Relaxed surfaces of ZnRhSb (F-43m)

Miller indices refer to the conventional cell with roughly a = 6.0 Å. A slab's termination, or an adsorbate's site, needn't be the most stable one. Unless it was free, the lattice is the bulk crystal's, which may come from another functional.

A (111) slab with H added as an adsorbate (HRh9Sb9Zn9), relaxed in RPBE with the first 18 atoms held:
28
Lattice="0 7.586 0 -6.5697 3.793 0 0 0 23.2802" pbc="T T F"
Sb -2.19 1.264 6.014
Sb -4.38 5.057 6.014
Sb 0 5.057 6.014
Rh -4.38 2.529 6.843
Rh 0 2.529 6.843
Rh -2.19 6.322 6.843
Zn 0 0 7.724
Zn -2.19 3.793 7.724
Zn -4.38 7.586 7.724
Sb -4.38 2.529 9.496
Sb 0 2.529 9.496
Sb -2.19 6.322 9.496
Rh 0 0 10.39
Rh -2.19 3.793 10.39
Rh -4.38 7.586 10.39
Zn -2.19 1.264 11.284
Zn -4.38 5.057 11.284
Zn 0 5.057 11.284
Sb -2.209 3.767 13.105
Sb -4.358 7.598 13.109
Sb -0.032 7.582 13.104
Rh 0 5.028 13.831
Rh -4.405 5.072 13.831
Rh -2.214 8.835 14.108
Zn -2.191 6.277 14.609
Zn -4.419 10.135 14.609
Zn -0.006 2.525 14.653
H -1.433 1.697 15.526

A (111) slab with H added as an adsorbate (HRh9Sb9Zn9), relaxed in RPBE with the first 18 atoms held:
28
Lattice="0 7.586 0 -6.5697 3.793 0 0 0 23.2802" pbc="T T F"
Zn -4.38 2.529 6.193
Zn 0 2.529 6.193
Zn -2.19 6.322 6.193
Rh -2.19 1.264 6.893
Rh -4.38 5.057 6.893
Rh 0 5.057 6.893
Sb 0 0 7.684
Sb -2.19 3.793 7.684
Sb -4.38 7.586 7.684
Zn -2.19 1.264 9.496
Zn -4.38 5.057 9.496
Zn 0 5.057 9.496
Rh 0 0 10.39
Rh -2.19 3.793 10.39
Rh -4.38 7.586 10.39
Sb -4.38 2.529 11.284
Sb 0 2.529 11.284
Sb -2.19 6.322 11.284
Zn -2.116 3.749 13.061
Zn -6.567 3.872 13.061
Zn -4.448 7.542 13.061
Rh -2.187 6.319 13.909
Rh -4.377 10.111 13.909
Rh -6.564 6.318 14.232
Sb -4.316 5.019 14.809
Sb -2.245 8.815 14.805
Sb -6.568 8.915 14.806
H -6.555 6.312 15.82
